Relaxed structures: R-3c InF3(01-12) on P-3m1 Mg3Nb6O11(0001)

2 cells of InF3(01-12) on 2 of Mg3Nb6O11(0001), with [01-1-1] along [2-1-10]; the film is strained by +5.0% and +2.8% in the plane and +0.1% along its normal. The learned potential PET-MAD placed the film on the substrate, for up to three pairs of terminations. DFT then relaxed up to 6 Å on each side of the interface, with the rest of the substrate held and the rest of the film rigid, and the same atoms of each slab alone.

The strained slab of R-3c InF3(01-12) alone (60 F and 20 In atoms), relaxed in r2SCAN+rVV10:
80
Lattice="-3.0156 5.2232 0 -9.0469 -5.2232 0 0 0 32" pbc="T T F"
F -3.434 1.089 6.534
F -8.014 -1.028 6.647
F -9.51 -3.622 7.84
F -6.22 1.691 7.791
F -4.965 -1.113 7.91
F -10.721 -0.798 7.869
In -8.81 -1.67 8.301
In -4.303 0.878 8.257
In -3.542 4.901 8.528
In -8.042 2.177 8.55
F -7.039 -2.79 8.807
F -3.829 2.9 8.789
F -2.498 -0.048 8.977
F -8.259 0.233 9.119
F -9.474 -1.943 10.273
F -4.953 0.752 10.251
F -8.901 -5.041 10.397
F -4.391 -2.428 10.4
F -6.965 -1.645 11.715
F -2.439 0.975 11.739
F -4.438 3.296 11.727
F -8.994 0.688 11.77
In -8.982 -1.367 12.218
In -4.459 1.247 12.217
In -5.203 -2.663 12.276
In -0.677 -0.05 12.273
F -8.945 -3.398 12.774
F -10.993 -1.095 12.787
F -4.421 -0.787 12.774
F -6.47 1.516 12.787
F -6.04 -2.738 14.135
F -8.472 -0.701 14.137
F -1.516 -0.127 14.135
F -3.948 1.911 14.137
F -10.112 -2.655 15.502
F -5.588 -0.044 15.502
F -11.064 0.267 15.492
F -6.541 2.878 15.492
In -5.539 -2.091 16.034
In -9.309 -0.785 16.031
In -1.015 0.52 16.034
In -4.785 1.827 16.031
F -7.552 -1.833 16.577
F -3.029 0.779 16.577
F -8.519 1.087 16.565
F -3.995 3.699 16.565
F -9.554 -4.05 17.928
F -5.03 -1.438 17.928
F -10.137 -0.864 17.926
F -5.614 1.747 17.926
F -6.67 -3.393 19.292
F -2.147 -0.781 19.292
F -7.623 -0.471 19.282
F -3.099 2.141 19.282
In -5.867 -1.523 19.821
In -9.637 -0.217 19.824
In -1.344 1.089 19.821
In -5.113 2.394 19.824
F -9.646 -2.261 20.341
F -11.651 0.056 20.348
F -5.122 0.351 20.341
F -7.128 2.668 20.348
F -6.725 -1.775 21.674
F -2.201 0.836 21.674
F -9.152 0.325 21.794
F -4.629 2.937 21.794
F -8.59 -4.046 23.137
F -10.375 -1.826 23.125
F -4.066 -1.435 23.137
F -5.852 0.786 23.125
In -6.061 -1.201 23.529
In -1.538 1.411 23.529
In -9.816 0.139 23.773
In -5.293 2.751 23.773
F -6.089 -3.125 24.2
F -7.92 -0.753 24.247
F -1.565 -0.514 24.2
F -3.397 1.858 24.247
F -10.663 -0.202 25.493
F -6.14 2.41 25.493
